Relaxed structures from a DFT study of a 6-layer stack of BN in Ab Bc Ab Bc Ab Bc stacking; sites lettered from the bottom, anions in capitals

They can include metastable forms, forms that only their symmetry keeps from distorting, and reference structures, such as a clean host or a free molecule. Many lattices were held, and may come from another functional.

A free-standing sheet (6 B and 6 N atoms), relaxed in r2SCAN+rVV10:
12
Lattice="2.1632 -1.2489 0 2.1632 1.2489 0 0 0 30" pbc="T T F"
N 0 0 6.834
B 1.442 0 6.836
N 1.442 0 10.111
B 2.884 0 10.111
N 0 0 13.371
B 1.442 0 13.371
N 1.442 0 16.629
B 2.884 0 16.629
N 0 0 19.89
B 1.442 0 19.89
N 1.442 0 23.164
B 2.884 0 23.163

A free-standing sheet (6 B and 6 N atoms), relaxed in rev-vdW-DF2:
12
Lattice="2.1726 -1.2544 0 2.1726 1.2544 0 0 0 30" pbc="T T F"
N 0 0 6.841
B 1.448 0 6.843
N 1.448 0 10.114
B 2.897 0 10.114
N 0 0 13.372
B 1.448 0 13.372
N 1.448 0 16.629
B 2.897 0 16.629
N 0 0 19.887
B 1.448 0 19.887
N 1.448 0 23.156
B 2.897 0 23.156

A free-standing sheet (6 B and 6 N atoms), relaxed in optB86b-vdW:
12
Lattice="2.1739 -1.2551 0 2.1739 1.2551 0 0 0 30" pbc="T T F"
N 0 0 6.873
B 1.449 0 6.874
N 1.449 0 10.131
B 2.899 0 10.131
N 0 0 13.378
B 1.449 0 13.378
N 1.449 0 16.623
B 2.899 0 16.623
N 0 0 19.869
B 1.449 0 19.869
N 1.449 0 23.125
B 2.899 0 23.124

A free-standing sheet (6 B and 6 N atoms), relaxed in LDA:
12
Lattice="2.156 -1.2447 0 2.156 1.2447 0 0 0 30" pbc="T T F"
N 0 0 6.93
B 1.437 0 6.933
N 1.437 0 10.158
B 2.875 0 10.158
N 0 0 13.386
B 1.437 0 13.386
N 1.437 0 16.615
B 2.875 0 16.615
N 0 0 19.843
B 1.437 0 19.843
N 1.437 0 23.067
B 2.875 0 23.066
